Relaxed crystal structures

YCuPb (P63mc), relaxed in PBE:
{"group": "P6_3mc", "cell": {"a": 4.623, "c": 7.407}, "sites": [["Y", "2a", 0, 0, 0], ["Cu", "2b", "1/3", "2/3", 0.8268], ["Pb", "2b", "1/3", "2/3", 0.2307]]}

YCuSn (F-43m), relaxed in PBE:
{"group": "F-43m", "cell": {"a": 6.485}, "sites": [["Y", "4b", 0.5, 0.5, 0.5], ["Cu", "4c", 0.25, 0.25, 0.25], ["Sn", "4a", 0, 0, 0]]}

LuCuGe (P63mc), relaxed in PBE:
{"group": "P6_3mc", "cell": {"a": 4.24, "c": 6.963}, "sites": [["Lu", "2a", 0, 0, 0], ["Cu", "2b", "1/3", "2/3", 0.7942], ["Ge", "2b", "1/3", "2/3", 0.2214]]}

YCuAl3 (I4mm), relaxed in PBE:
{"group": "I4mm", "cell": {"a": 4.135, "c": 10.731}, "sites": [["Y", "2a", 0, 0, 0], ["Cu", "2a", 0, 0, 0.6257], ["Al", "2a", 0, 0, 0.4068], ["Al", "4b", 0, 0.5, 0.2479]]}

LuCuSn (F-43m), relaxed in PBE:
{"group": "F-43m", "cell": {"a": 6.395}, "sites": [["Lu", "4b", 0.5, 0.5, 0.5], ["Cu", "4c", 0.25, 0.25, 0.25], ["Sn", "4a", 0, 0, 0]]}

TmCuSn (P63mc), relaxed in PBE:
{"group": "P6_3mc", "cell": {"a": 4.512, "c": 7.188}, "sites": [["Tm", "2a", 0, 0, 0], ["Cu", "2b", "1/3", "2/3", 0.8276], ["Sn", "2b", "1/3", "2/3", 0.2312]]}

TmCuSn (F-43m), relaxed in PBE:
{"group": "F-43m", "cell": {"a": 6.417}, "sites": [["Tm", "4b", 0.5, 0.5, 0.5], ["Cu", "4c", 0.25, 0.25, 0.25], ["Sn", "4a", 0, 0, 0]]}
